Relaxed structures from a DFT study of these cases:
- an O vacancy with added N near the interface of amorphous SiO2 on amorphous InGaZnO4
- an O vacancy near the interface of amorphous SiO2 on amorphous InGaZnO4

They can include metastable forms and reference structures, such as a clean host or a free molecule. Learned potentials proposed many of the starting structures, and made any amorphous part.

A periodic cell (Ga20In20NO149Si35Zn20, net moment 1 μB), relaxed in r2SCAN:
245
Lattice="11 0 0 0 11 0 0 0 26.3236" pbc="T T T"
O 6.879 4.542 0.004
Si 9.32 10.078 0.108
O 4.751 10.291 0.081
O 7.627 9.964 0.17
O 9.76 0.551 0.445
O 6.722 1.889 0.406
O 1.552 7.473 0.524
Zn 8.841 2.149 0.628
O 4.642 3.75 0.579
Zn 0.454 5.78 0.598
Ga 6.289 0.153 0.736
O 2.166 2.501 0.739
O 2.097 10.425 0.816
In 5.413 5.798 0.939
O 9.549 6.025 1.003
O 6.65 7.472 1.165
O 10.004 9.037 1.179
In 8.643 7.572 1.919
Ga 0.934 8.724 1.907
Zn 3.013 3.876 1.985
In 1.909 1.002 2.209
O 9.056 3.231 2.204
O 1.075 4.73 2.203
O 6.085 10.78 2.5
O 4.323 5.401 2.689
Zn 4.644 9.373 2.701
O 2.726 8.454 2.833
Ga 10.703 3.611 2.879
O 10.973 7.476 3.09
O 0.755 10.249 3.143
O 6.026 2.841 3.171
O 0.465 2.015 3.341
O 3.533 10.927 3.32
O 3.165 2.538 3.451
Zn 7.883 2.477 3.504
Zn 3.684 6.992 3.747
O 8.181 8.54 3.699
Ga 5.58 4.509 3.793
O 7.044 5.626 3.924
Zn 0.821 5.909 3.909
Zn 7.422 10.282 3.887
In 5.056 1.202 4.009
O 5.16 8.212 4.247
Ga 2.269 9.84 4.154
O 8.581 0.813 4.253
O 10.381 4.532 4.513
In 10.669 0.603 4.676
In 9.983 8.168 4.805
O 2.441 6.137 4.938
Zn 6.848 7.395 4.885
Ga 2.597 2.218 5.185
O 6.165 10.88 5.285
O 1.795 0.566 5.397
In 8.418 4.934 5.398
O 4.798 4.588 5.457
O 7.316 3.137 5.582
O 2.707 9.005 5.704
O 10.666 9.816 5.761
O 4.306 1.905 5.932
O 8.621 6.952 5.881
Zn 5.036 9.305 5.964
O 0.221 6.984 6.114
O 10.132 1.868 6.316
O 1.9 3.564 6.284
Zn 10.905 3.657 6.332
Ga 3.188 4.987 6.289
In 7.949 1.233 6.377
Ga 1.923 7.529 6.509
Ga 5.657 3.489 6.737
O 6.227 7.92 6.922
In 2.057 10.49 7.248
O 9.473 4.748 7.301
O 3.055 6.398 7.444
O 8.244 10.451 7.379
Ga 10.027 6.607 7.518
O 6.188 1.821 7.646
Zn 10.104 9.796 7.634
O 4.282 10.147 7.583
Ga 4.564 0.965 7.682
O 6.626 4.89 7.655
Ga 7.541 8.818 7.846
O 4.04 3.918 7.907
O 2.804 1.27 8.224
O 1.594 8.616 8.164
Zn 10.411 1.651 8.334
Zn 5.652 6.593 8.336
O 9.236 8.111 8.3
O 0.376 10.998 8.42
O 8.53 2.173 8.5
Ga 2.437 3.042 8.461
Ga 7.992 3.997 8.595
O 0.597 3.243 8.758
O 0.37 6.139 8.797
In 2.292 6.965 9.396
Ga 6.879 1.429 9.489
O 4.369 7.632 9.485
O 6.868 9.158 9.54
O 5.098 0.703 9.719
Ga 10.787 4.648 9.683
In 4.792 9.605 9.747
Zn 4.888 4.133 9.839
O 6.665 3.28 9.929
O 8.944 4.892 9.932
Zn 0.984 9.678 9.971
O 3.188 3.052 10.251
O 6.237 6.046 10.397
O 3.463 5.574 10.579
O 2.881 10.137 10.734
In 8.475 9.485 10.829
O 10.355 10.392 10.761
O 7.743 0.687 10.991
In 3.187 1.14 10.961
O 1.431 8.034 11.084
Ga 7.912 5.904 11.184
O 0.569 4.978 11.327
Ga 4.76 6.732 11.309
O 9.811 2.602 11.377
N 9.088 7.39 11.398
Zn 2.39 4.262 11.534
Ga 10.588 0.951 11.731
In 7.781 2.793 11.789
O 1.296 1.627 11.929
O 4.764 8.487 12.046
O 5.739 2.538 12.342
In 0.132 6.929 12.295
Zn 10.635 3.864 12.638
O 7.581 4.748 12.588
In 2.696 8.943 12.723
O 7.566 9.363 12.748
O 3.628 1.13 13.044
O 4.547 5.735 13.084
Zn 7.895 0.271 13.248
O 9.921 0.086 13.297
O 2.162 6.882 13.398
Si 5.14 1.544 13.516
O 2.439 4.175 13.467
Ga 5.751 9.204 13.525
O 5.954 0.124 13.57
O 10.219 5.538 13.635
O 10.396 8.432 13.66
O 1.361 10.205 13.736
Zn 8.528 8.063 13.816
O 8.212 2.114 13.904
In 5.937 4.236 13.888
Si 3.09 5.637 13.901
In 1.898 2.009 13.963
O 10.85 2.681 14.144
Si 10.815 9.949 14.084
O 6.645 7.861 14.541
O 4.062 9.243 14.496
O 5.141 2.518 14.78
Si 9.421 2.539 14.918
Si 9.734 5.445 15.172
O 8.637 6.654 15.431
O 9.032 4.025 15.47
O 6.317 5.325 15.526
O 3.391 5.658 15.493
O 10.299 10.066 15.63
Si 6.978 6.738 15.685
O 2.135 2.015 15.935
O 0.001 5.647 16.137
Si 4.05 9.707 16.07
O 9.627 1.558 16.18
O 5.356 10.638 16.249
O 2.729 10.51 16.521
Si 9.454 0.016 16.63
O 7.865 10.711 16.565
Si 3.564 5.116 17.016
Si 2.477 1.016 17.123
O 4.4 3.756 17.057
O 6.659 7.337 17.146
O 4.253 8.465 17.071
Si 6.476 0.191 17.259
O 6.319 1.797 17.402
O 2.065 4.91 17.623
Si 0.553 5.479 17.634
Si 4.966 2.54 17.931
Si 5.233 7.493 17.909
O 3.794 1.427 17.993
O 4.39 6.124 17.988
O 9.971 10.757 18.131
O 1.271 1.001 18.199
O 0.548 6.971 18.277
O 10.567 4.523 18.5
O 6.352 10.551 18.746
Si 10.932 0.711 19.02
O 10.056 2.046 19.298
O 5.347 3.099 19.413
O 5.668 8.084 19.362
O 2.567 8.091 19.62
Si 1.119 7.363 19.723
Si 10.327 3.555 19.773
Si 5.797 9.615 19.928
O 0.309 0.011 20.417
O 3.11 4.014 20.43
O 4.276 9.962 20.385
O 0.119 8.38 20.488
O 1.303 6.013 20.582
O 0.646 3.494 20.696
Si 4.692 3.849 20.666
O 9.103 4.097 20.712
O 5.258 5.358 20.872
Si 3.285 8.799 20.898
Si 1.761 4.563 21.099
Si 0.57 9.709 21.317
O 6.679 9.778 21.267
O 4.018 7.634 21.771
O 2.122 9.525 21.752
O 4.948 3.005 22.022
Si 5.003 6.392 22.087
Si 8.81 3.947 22.296
O 6.466 6.954 22.438
O 7.527 3.011 22.547
O 1.923 4.7 22.695
O 10.758 9.852 22.683
Si 6.698 10.353 22.8
O 6.027 0.824 22.893
O 8.882 8.029 22.863
Si 6.085 2.423 23.004
O 10.147 3.406 23.024
O 8.524 5.393 23.04
O 8.274 10.589 23.14
Si 7.839 6.868 23.24
O 4.377 5.54 23.346
Si 9.399 9.475 23.42
Si 2.921 5.043 23.904
O 6.025 9.349 23.851
O 5.76 2.89 24.526
Si 10.566 3.422 24.595
O 2.364 6.333 24.729
O 0.736 2.335 24.837
O 2.966 3.682 24.798
O 7.567 6.913 24.849
O 9.708 9.425 24.997
O 2.994 0.911 25.137
O 2.838 9.072 25.086
O 10.905 4.915 25.184
O 9.133 3.157 25.35
Si 2.247 2.356 25.443
In 8.706 5.257 25.646
Si 2.754 7.561 25.715
In 6.177 8.447 25.654
Si 3.153 10.462 25.907
Si 5.943 3.207 26.099
O 4.307 7.267 26.199

A periodic cell (Ga20In20NO149Si35Zn20, charge -1), relaxed in r2SCAN:
245
Lattice="11 0 0 0 11 0 0 0 26.3236" pbc="T T T"
O 4.779 10.284 0.047
O 7.634 9.937 0.105
Si 9.327 10.023 0.08
O 6.753 1.881 0.336
O 9.772 0.504 0.357
O 1.527 7.473 0.496
Zn 8.886 2.107 0.616
O 4.655 3.74 0.552
Zn 0.474 5.744 0.626
Ga 6.327 0.154 0.674
O 2.19 2.509 0.725
O 2.144 10.468 0.779
In 5.411 5.783 0.921
O 9.566 6 0.983
O 6.658 7.45 1.169
O 9.982 9.004 1.186
In 8.661 7.508 1.945
Ga 0.922 8.659 1.931
Zn 3.015 3.878 2.01
In 1.973 1.001 2.201
O 9.1 3.199 2.158
O 1.099 4.72 2.226
O 6.154 10.757 2.427
Zn 4.69 9.345 2.586
O 4.349 5.381 2.676
O 2.748 8.414 2.757
Ga 10.724 3.576 2.889
O 6.092 2.837 3.044
O 10.975 7.431 3.107
O 0.814 10.231 3.084
O 0.516 1.988 3.318
O 3.616 10.89 3.263
O 3.224 2.51 3.44
Zn 7.962 2.436 3.496
Ga 5.63 4.469 3.746
Zn 3.696 6.981 3.726
O 8.212 8.476 3.718
Zn 7.54 10.269 3.761
In 5.131 1.215 3.921
O 7.104 5.562 3.955
Zn 0.799 5.855 4.012
O 8.744 0.727 4.144
O 5.215 8.19 4.114
Ga 2.331 9.809 4.086
O 10.356 4.466 4.512
In 10.782 0.53 4.659
Zn 6.873 7.333 4.84
In 9.987 8.126 4.851
O 2.519 6.075 4.957
Ga 2.729 2.209 5.218
O 6.301 10.915 5.151
O 1.919 0.546 5.352
O 7.393 2.877 5.418
O 4.883 4.502 5.418
In 8.297 4.815 5.589
O 2.794 8.916 5.576
Zn 5.151 9.437 5.702
O 10.962 9.697 5.705
O 4.448 1.863 5.897
O 8.66 6.871 5.94
O 0.276 6.842 6.022
Zn 10.995 3.582 6.227
In 8.062 1.075 6.321
O 10.262 1.768 6.316
O 1.995 3.556 6.286
Ga 3.345 4.968 6.34
Ga 1.967 7.472 6.392
Ga 5.689 3.247 6.648
O 6.294 8.02 6.748
O 8.526 10.189 6.984
In 2.151 10.411 7.165
O 9.632 4.606 7.301
O 6.895 4.509 7.387
O 3.281 6.527 7.402
O 4.314 9.974 7.407
Ga 10.111 6.477 7.474
Zn 10.355 9.598 7.599
O 6.269 1.561 7.662
Ga 7.714 8.712 7.726
Ga 4.669 0.695 7.878
O 4.127 3.915 7.862
Zn 4.81 7.725 7.885
O 1.573 8.522 7.974
O 2.922 1.2 8.169
Zn 10.563 1.577 8.313
O 9.374 7.996 8.287
O 8.642 1.989 8.493
Ga 2.585 2.966 8.525
O 0.51 10.897 8.453
Ga 8.116 3.828 8.576
O 0.49 6.002 8.696
O 0.734 3.136 8.89
In 2.198 7.06 9.409
O 7.109 9.356 9.35
Ga 6.972 1.331 9.466
Zn 5.054 4.3 9.709
Ga 10.831 4.595 9.684
O 4.286 7.923 9.68
O 5.172 0.531 9.802
O 6.752 3.186 9.885
O 8.96 4.902 9.865
Zn 1.124 9.961 10.14
O 3.466 3.081 10.227
O 3.29 5.642 10.526
O 6.128 5.931 10.523
In 5.279 9.539 10.498
In 8.643 9.533 10.809
O 10.452 10.642 10.889
O 7.812 0.684 11.014
O 1.291 8.15 10.984
Ga 7.909 5.933 11.111
In 3.506 1.284 11.227
O 2.863 10.316 11.154
O 0.507 5.084 11.339
O 9.832 2.718 11.429
Ga 4.622 6.633 11.354
Zn 2.291 4.152 11.452
N 8.952 7.463 11.592
Ga 10.842 1.213 11.758
O 1.502 2.063 11.818
In 7.748 2.752 11.779
O 6.72 9.415 12.105
O 5.636 2.231 12.249
In 0.011 7.052 12.281
O 4.462 8.292 12.271
O 7.617 4.701 12.549
Zn 10.503 4.086 12.674
In 2.464 8.86 12.767
Zn 7.635 0.192 13.054
O 4.512 5.63 13.073
Zn 8.081 8.091 13.179
O 2.116 6.778 13.288
O 9.055 9.876 13.29
O 3.563 1.199 13.401
O 2.4 4.143 13.435
O 0.196 0.477 13.507
O 0.476 8.851 13.587
Ga 5.464 9.258 13.611
Si 5.133 1.575 13.669
O 10.116 5.738 13.703
O 8.305 1.957 13.79
O 5.879 0.117 13.867
In 6.061 4.412 13.936
Si 3.036 5.579 13.857
In 1.732 2.153 14.021
Si 10.513 10.088 13.998
O 10.768 2.994 14.24
O 6.692 8.128 14.5
O 3.799 9.322 14.593
O 5.421 2.68 14.782
Si 9.323 2.62 14.88
Si 9.575 5.524 15.206
O 8.752 4.105 15.33
O 3.299 5.669 15.458
O 6.179 5.657 15.493
O 8.58 6.765 15.587
O 10.188 10.149 15.593
Si 6.962 7.005 15.688
O 2.088 2.189 15.996
O 9.517 1.649 16.163
O 10.854 5.535 16.183
Si 3.837 9.788 16.168
O 5.189 10.642 16.375
Si 9.343 0.093 16.596
O 2.541 10.651 16.573
O 7.759 10.763 16.59
O 4.381 3.8 17.024
Si 3.514 5.145 16.973
O 6.493 7.654 17.088
Si 2.359 1.173 17.174
O 3.982 8.534 17.166
Si 6.376 0.204 17.299
O 6.227 1.81 17.413
O 2.027 4.921 17.613
Si 0.496 5.439 17.641
Si 4.902 2.593 17.936
O 4.354 6.164 17.929
Si 5.083 7.594 17.894
O 3.694 1.522 18.049
O 9.904 10.824 18.084
O 1.151 1.186 18.245
O 0.497 6.939 18.278
O 10.548 4.477 18.541
O 6.287 10.59 18.801
Si 10.831 0.749 19.027
O 9.921 2.037 19.407
O 5.328 3.167 19.396
O 5.544 8.115 19.37
Si 1.07 7.329 19.724
O 2.518 8.063 19.653
Si 10.281 3.545 19.826
Si 5.719 9.633 19.957
O 3.074 3.983 20.439
O 4.201 9.985 20.429
O 0.259 10.966 20.364
O 0.063 8.34 20.488
O 1.253 5.974 20.576
O 0.615 3.452 20.727
Si 4.661 3.871 20.664
O 9.084 4.152 20.756
O 5.186 5.393 20.859
Si 3.227 8.796 20.924
Si 1.726 4.534 21.109
Si 0.503 9.686 21.293
O 6.622 9.76 21.285
O 3.983 7.655 21.809
O 2.047 9.51 21.761
O 4.961 3.013 22
Si 4.969 6.408 22.095
Si 8.799 3.934 22.331
O 6.45 6.933 22.429
O 7.536 2.964 22.545
O 10.679 9.867 22.643
O 1.906 4.704 22.698
O 8.859 7.992 22.838
Si 6.64 10.327 22.821
O 5.993 0.811 22.899
Si 6.077 2.411 22.995
O 10.153 3.403 23.029
O 8.485 5.361 23.101
O 8.212 10.539 23.189
O 4.365 5.539 23.346
Si 7.81 6.85 23.253
Si 9.36 9.435 23.419
O 5.948 9.319 23.85
Si 2.906 5.054 23.905
O 5.749 2.906 24.5
Si 10.588 3.407 24.599
O 2.356 6.356 24.707
O 0.761 2.32 24.821
O 2.967 3.697 24.791
O 7.55 6.919 24.856
O 9.723 9.34 24.98
O 3.041 0.93 25.098
O 2.847 9.08 25.068
O 10.934 4.896 25.187
O 9.153 3.14 25.342
Si 2.271 2.358 25.436
In 8.72 5.24 25.634
Si 2.743 7.574 25.709
In 6.165 8.434 25.663
Si 3.182 10.479 25.875
Si 5.957 3.205 26.077
O 4.293 7.265 26.202
O 6.887 4.544 26.295

A periodic cell (Ga20In20NO149Si35Zn20, charge +3), relaxed in r2SCAN:
245
Lattice="11 0 0 0 11 0 0 0 26.3236" pbc="T T T"
Si 9.375 10.114 0.07
O 7.679 10.026 0.175
O 4.737 10.312 0.184
O 9.87 0.565 0.443
Zn 8.929 2.142 0.437
O 6.793 1.951 0.463
Zn 0.52 5.86 0.48
O 1.615 7.523 0.492
O 4.707 3.771 0.62
Ga 6.325 0.2 0.702
O 2.148 2.531 0.692
O 2.06 10.419 0.77
In 5.477 5.848 0.927
O 9.623 6.055 0.989
O 10.069 9.066 1.123
O 6.71 7.523 1.162
Ga 0.967 8.82 1.812
Zn 3.062 3.926 1.881
In 8.709 7.625 1.872
O 9.19 3.297 1.985
In 1.874 1.042 2.125
O 1.182 4.827 2.113
Zn 4.605 9.507 2.536
O 6.098 10.933 2.487
Ga 10.797 3.712 2.723
O 4.355 5.503 2.679
O 2.718 8.547 2.804
O 0.013 7.566 3.05
Zn 7.975 2.471 3.127
O 0.729 10.343 3.103
O 3.51 0.03 3.247
O 0.546 2.152 3.339
O 3.259 2.647 3.374
O 6.194 2.977 3.413
O 8.245 8.678 3.633
Zn 3.727 7.117 3.691
Ga 5.58 4.649 3.811
O 7.046 5.782 3.83
Zn 0.937 6.02 3.759
Zn 7.431 10.393 3.828
In 5.038 1.319 3.924
O 5.175 8.395 4.141
Ga 2.261 9.938 4.097
O 8.571 0.974 4.186
O 10.43 4.649 4.346
In 10.655 0.723 4.608
In 10.056 8.296 4.743
Zn 6.877 7.575 4.76
O 2.464 6.289 4.938
Ga 2.556 2.314 5.052
In 8.53 5.13 5.127
O 6.205 0.067 5.256
O 1.765 0.666 5.319
O 4.809 4.751 5.484
O 2.706 9.149 5.679
O 10.691 9.952 5.735
O 4.256 2.004 5.843
O 8.657 7.109 5.818
Zn 5.045 9.465 5.848
O 7.431 3.515 6.061
O 1.826 3.666 6.117
Zn 10.883 3.711 6.138
O 0.287 7.185 6.147
Ga 3.122 5.048 6.24
In 7.847 1.345 6.297
O 10.068 1.957 6.283
Ga 2.02 7.641 6.487
Ga 5.579 3.664 6.803
O 6.196 8.027 6.77
O 9.568 4.937 7.096
In 1.898 10.573 7.161
O 8.156 10.542 7.329
O 3.225 6.528 7.42
Ga 4.465 1.033 7.511
Ga 10.092 6.764 7.493
Zn 10.002 9.937 7.534
O 4.33 10.205 7.532
O 6.036 1.969 7.65
O 3.819 3.97 7.815
Ga 7.505 8.85 7.76
O 6.377 5.039 7.946
Ga 8.099 4.141 7.997
Zn 5.285 6.743 7.956
O 2.722 1.276 8.091
O 1.739 8.708 8.23
Zn 10.294 1.739 8.295
O 9.236 8.235 8.301
O 0.262 0.058 8.431
O 8.402 2.331 8.444
Ga 2.303 2.996 8.461
O 0.499 3.283 8.784
O 0.4 6.192 8.789
Ga 6.738 1.695 9.423
In 2.336 6.983 9.427
O 6.877 9.175 9.47
O 4.502 7.61 9.609
In 4.803 9.664 9.611
O 5.028 0.76 9.735
Zn 4.612 4.209 9.663
Ga 10.726 4.738 9.672
O 8.856 4.85 9.666
Zn 1.074 9.698 9.956
O 6.321 3.415 10.091
O 3.124 3.026 10.179
In 8.587 9.858 10.457
O 3.465 5.56 10.632
O 7.671 0.703 10.669
Ga 7.396 4.713 10.774
O 2.926 10.155 10.895
O 10.567 10.467 10.93
In 3.429 1.189 11.125
O 1.399 7.963 11.084
O 6.628 6.285 11.274
O 0.388 4.991 11.4
Ga 4.828 6.66 11.404
Zn 2.194 4.091 11.534
O 9.794 2.401 11.572
Ga 10.972 1.02 11.792
O 1.544 1.96 11.902
In 7.869 2.003 12.246
O 4.7 8.319 12.306
N 8.466 8.859 12.349
O 5.755 2.191 12.39
O 9.135 7.66 12.423
In 0.255 6.91 12.548
O 7.761 4.172 12.551
Zn 10.325 3.914 12.682
In 2.62 8.826 12.702
Zn 7.872 6.299 12.911
O 4.566 5.438 13.076
O 3.631 0.965 13.293
O 2.272 6.718 13.376
O 9.088 9.824 13.391
O 2.399 4.072 13.497
O 0.31 0.346 13.556
O 6.043 10.872 13.626
Si 5.18 1.314 13.653
O 9.968 5.617 13.712
O 0.629 8.763 13.663
Ga 5.485 9.067 13.786
In 5.978 4.081 13.901
Si 3.14 5.46 13.918
In 1.792 2.053 14.065
Si 10.643 9.968 14.054
O 8.395 1.622 14.254
O 10.799 2.897 14.276
O 6.769 5.937 14.482
Zn 7.733 10.652 14.586
O 3.843 9.272 14.66
O 6.899 8.506 14.817
O 5.433 2.35 14.866
Si 9.468 2.535 15.119
Si 9.654 5.451 15.322
O 8.848 4.019 15.5
O 3.513 5.555 15.498
Si 7.197 7.07 15.572
O 10.223 10.109 15.624
O 8.78 6.747 15.797
O 2.262 2.082 15.992
O 0.047 5.452 16.108
Si 3.977 9.75 16.238
O 5.345 10.658 16.318
O 9.813 1.628 16.415
O 7.908 10.819 16.581
O 2.689 10.577 16.698
Si 9.555 0.068 16.752
Si 3.571 5.038 17.047
O 6.437 7.002 16.968
O 4.584 3.785 17.052
Si 2.483 1.122 17.236
O 4.256 8.491 17.174
Si 6.47 0.201 17.355
O 6.36 1.792 17.509
O 2.078 4.726 17.584
Si 0.586 5.357 17.629
Si 5.184 7.401 17.921
Si 5.023 2.576 18.025
O 3.814 1.509 18.091
O 4.244 6.108 18.06
O 0.629 6.866 18.226
O 10.044 10.713 18.22
O 1.238 1.158 18.251
O 10.565 4.439 18.478
O 6.46 10.469 18.772
Si 10.955 0.744 19.116
O 5.807 7.992 19.299
O 9.996 2.012 19.404
O 5.406 3.142 19.481
O 2.606 8.016 19.597
Si 1.142 7.322 19.687
Si 10.322 3.539 19.803
Si 5.863 9.508 19.931
O 4.326 9.867 20.286
O 3.144 4.064 20.435
O 0.161 8.397 20.398
O 0.407 0.03 20.465
O 1.266 5.998 20.595
O 0.678 3.474 20.673
Si 4.715 3.881 20.725
O 9.105 4.15 20.697
O 5.329 5.367 20.91
Si 3.319 8.745 20.864
Si 1.77 4.559 21.105
Si 0.628 9.677 21.299
O 6.696 9.7 21.286
O 2.178 9.484 21.722
O 4.063 7.619 21.762
O 4.932 3.027 22.077
Si 5.051 6.398 22.12
Si 8.817 3.979 22.278
O 7.533 3.046 22.538
O 6.489 6.995 22.495
O 1.949 4.693 22.702
O 10.822 9.807 22.666
O 6.07 0.836 22.821
O 8.919 8.041 22.832
Si 6.741 10.366 22.785
O 10.189 3.441 22.944
Si 6.108 2.428 23.003
O 8.546 5.409 23.052
O 8.325 10.606 23.079
Si 7.887 6.89 23.246
O 4.416 5.544 23.367
Si 9.44 9.485 23.378
Si 2.956 5.047 23.9
O 6.061 9.433 23.897
Si 10.612 3.458 24.506
O 5.802 2.837 24.552
O 2.402 6.337 24.732
O 0.767 2.357 24.764
O 3.019 3.692 24.803
O 7.651 6.957 24.863
O 9.724 9.46 24.961
O 3.024 0.92 25.135
O 10.943 4.936 25.135
O 2.907 9.091 25.052
O 9.154 3.197 25.226
Si 2.265 2.367 25.396
In 8.762 5.279 25.633
In 6.255 8.46 25.639
Si 2.818 7.582 25.684
Si 3.166 10.472 25.893
Si 5.992 3.239 26.099
O 4.37 7.295 26.178
O 6.914 4.586 26.294

A periodic cell (Ga20In20NO149Si35Zn20, charge +4, net moment 1 μB), relaxed in HSE06:
245
Lattice="11 0 0 0 11 0 0 0 26.3236" pbc="T T T"
Si 9.351 10.108 0.052
O 7.658 10.022 0.19
O 4.691 10.346 0.211
O 9.848 0.558 0.393
Zn 8.925 2.143 0.382
O 6.766 1.954 0.458
Zn 0.504 5.882 0.46
O 1.625 7.533 0.507
O 4.691 3.793 0.592
Ga 6.298 0.202 0.685
O 2.111 2.52 0.671
O 2.037 10.416 0.771
In 5.465 5.851 0.914
O 9.61 6.065 0.998
O 6.729 7.498 1.129
O 10.057 9.079 1.117
Zn 3.054 3.918 1.836
Ga 0.969 8.846 1.805
In 8.705 7.648 1.85
O 9.236 3.236 1.974
In 1.867 1.045 2.106
O 1.176 4.833 2.106
Zn 4.565 9.544 2.521
O 6.084 10.954 2.482
Ga 10.808 3.714 2.725
O 4.385 5.524 2.686
O 2.707 8.575 2.827
Zn 7.973 2.477 3.103
O 0.025 7.593 3.055
O 0.725 10.377 3.098
O 3.486 0.058 3.263
O 3.273 2.656 3.325
O 0.601 2.184 3.392
O 6.206 2.992 3.44
O 8.24 8.677 3.627
Zn 0.948 6.033 3.729
Zn 3.729 7.135 3.681
Ga 5.576 4.656 3.829
Zn 7.431 10.413 3.804
In 5.035 1.34 3.888
O 7.044 5.777 3.884
O 5.171 8.425 4.139
Ga 2.242 9.963 4.111
O 8.569 0.988 4.193
O 10.406 4.66 4.338
In 10.64 0.739 4.592
Zn 6.873 7.582 4.73
In 10.052 8.288 4.73
O 2.465 6.309 4.947
Ga 2.497 2.317 4.965
In 8.535 5.152 5.152
O 6.215 0.113 5.263
O 1.731 0.668 5.335
O 4.806 4.746 5.508
O 2.675 9.185 5.708
O 10.629 9.969 5.696
O 4.202 1.996 5.762
O 8.68 7.124 5.841
Zn 5.08 9.476 5.835
O 7.43 3.536 6.105
O 1.821 3.671 6.061
Zn 10.882 3.714 6.109
Ga 3.108 5.038 6.235
O 0.295 7.238 6.172
In 7.836 1.35 6.299
O 10.047 1.964 6.28
Ga 2.039 7.643 6.473
Ga 5.587 3.705 6.844
O 6.211 8.025 6.774
O 9.577 4.95 7.106
In 1.852 10.585 7.171
Ga 4.439 1.028 7.34
O 3.217 6.526 7.429
O 8.124 10.569 7.419
Ga 10.102 6.781 7.495
Zn 9.983 9.955 7.484
O 4.406 10.217 7.53
O 5.958 1.987 7.673
O 3.789 3.961 7.818
Ga 7.514 8.834 7.759
Zn 5.273 6.756 7.95
Ga 8.108 4.134 7.987
O 6.373 5.048 7.998
O 2.754 1.244 8.09
Zn 10.276 1.763 8.281
O 9.249 8.26 8.314
O 1.769 8.734 8.271
O 0.225 0.061 8.44
O 8.359 2.324 8.437
Ga 2.313 2.955 8.477
O 0.515 3.281 8.784
O 0.404 6.21 8.807
Ga 6.681 1.696 9.43
In 2.348 6.992 9.429
O 6.907 9.124 9.497
O 4.509 7.637 9.626
In 4.824 9.677 9.586
Zn 4.591 4.192 9.664
Ga 10.742 4.742 9.659
O 8.871 4.824 9.665
O 5.056 0.708 9.888
Zn 1.069 9.667 9.968
O 6.299 3.41 10.119
O 3.112 2.997 10.199
In 8.6 9.94 10.299
O 3.491 5.574 10.635
O 7.683 0.721 10.652
Ga 7.396 4.707 10.747
O 2.878 10.137 10.943
O 10.524 10.422 10.939
In 3.417 1.155 11.147
O 1.397 7.913 11.127
O 6.668 6.289 11.289
O 0.394 4.965 11.409
Ga 4.859 6.67 11.404
Zn 2.22 4.09 11.538
O 9.819 2.342 11.577
Ga 10.983 0.967 11.828
O 1.55 1.902 11.94
In 7.898 2.005 12.228
O 4.713 8.306 12.342
N 8.733 8.95 12.345
O 5.831 2.223 12.443
O 9.189 7.754 12.417
O 7.822 4.171 12.518
In 0.374 6.819 12.614
Zn 10.306 3.886 12.663
In 2.643 8.811 12.69
Zn 7.921 6.253 12.893
O 4.615 5.4 13.075
O 3.676 1.012 13.298
O 2.344 6.702 13.4
O 9.145 9.747 13.403
O 2.427 4.069 13.496
O 0.323 0.291 13.585
O 6.056 10.876 13.641
Si 5.219 1.336 13.673
O 9.94 5.651 13.695
O 0.668 8.708 13.715
Ga 5.459 9.085 13.826
In 6.03 4.067 13.908
Si 3.205 5.433 13.927
In 1.825 2.065 14.079
Si 10.715 9.919 14.129
O 8.438 1.598 14.232
O 10.817 2.886 14.256
O 6.819 5.919 14.474
Zn 7.723 10.71 14.628
O 6.955 8.486 14.71
O 3.836 9.28 14.685
O 5.479 2.356 14.891
Si 9.497 2.518 15.111
Si 9.657 5.448 15.321
O 8.872 4.004 15.473
O 3.571 5.529 15.497
Si 7.219 7.078 15.543
O 10.184 10.073 15.647
O 8.793 6.747 15.795
O 2.227 2.051 16.01
O 0.054 5.456 16.088
Si 3.97 9.74 16.268
O 5.356 10.623 16.347
O 9.831 1.603 16.398
O 7.904 10.828 16.606
O 2.68 10.566 16.706
Si 9.549 0.061 16.782
O 6.441 7.076 16.92
O 4.56 3.754 17.072
Si 3.593 5.035 17.055
O 4.231 8.475 17.192
Si 2.471 1.103 17.257
Si 6.462 0.193 17.394
O 6.343 1.779 17.538
O 2.088 4.777 17.567
Si 0.585 5.374 17.62
Si 5.202 7.409 17.916
O 4.306 6.091 18.048
O 3.805 1.481 18.099
Si 5.004 2.559 18.052
O 0.59 6.877 18.22
O 10.043 10.704 18.238
O 1.24 1.121 18.28
O 10.576 4.429 18.448
O 6.473 10.464 18.802
Si 10.95 0.737 19.143
O 5.834 7.99 19.288
O 9.998 2.014 19.38
O 5.373 3.13 19.502
O 2.574 8.006 19.587
Si 1.107 7.325 19.684
Si 10.321 3.54 19.78
Si 5.86 9.495 19.946
O 4.315 9.838 20.259
O 0.14 8.407 20.398
O 0.368 0.034 20.502
O 3.129 4.089 20.464
O 1.226 5.997 20.579
O 0.668 3.478 20.659
Si 4.697 3.879 20.747
O 9.092 4.141 20.653
Si 3.298 8.732 20.845
O 5.333 5.355 20.924
Si 1.743 4.572 21.111
Si 0.615 9.671 21.313
O 6.666 9.694 21.309
O 4.04 7.603 21.736
O 2.171 9.484 21.706
O 4.913 3.016 22.087
Si 5.026 6.392 22.118
Si 8.795 3.981 22.234
O 7.518 3.046 22.501
O 6.444 7.009 22.523
O 1.9 4.724 22.707
O 10.827 9.773 22.691
O 6.073 0.842 22.835
O 8.887 8.042 22.8
Si 6.742 10.375 22.796
O 10.164 3.457 22.915
Si 6.106 2.433 22.998
O 8.519 5.415 22.974
O 8.331 10.606 23.055
Si 7.871 6.88 23.211
O 4.373 5.543 23.354
Si 9.423 9.469 23.366
Si 2.923 5.046 23.899
O 6.075 9.463 23.931
O 5.816 2.86 24.544
Si 10.58 3.487 24.474
O 0.723 2.379 24.749
O 2.983 3.68 24.783
O 2.397 6.324 24.767
O 7.662 6.931 24.833
O 9.667 9.421 24.954
O 2.968 0.911 25.12
O 10.904 4.959 25.116
O 2.897 9.09 25.056
O 9.124 3.231 25.196
Si 2.22 2.362 25.373
In 8.749 5.29 25.648
In 6.288 8.43 25.617
Si 2.82 7.585 25.692
Si 3.138 10.475 25.888
Si 5.985 3.25 26.092
O 4.375 7.307 26.177
O 6.909 4.587 26.319
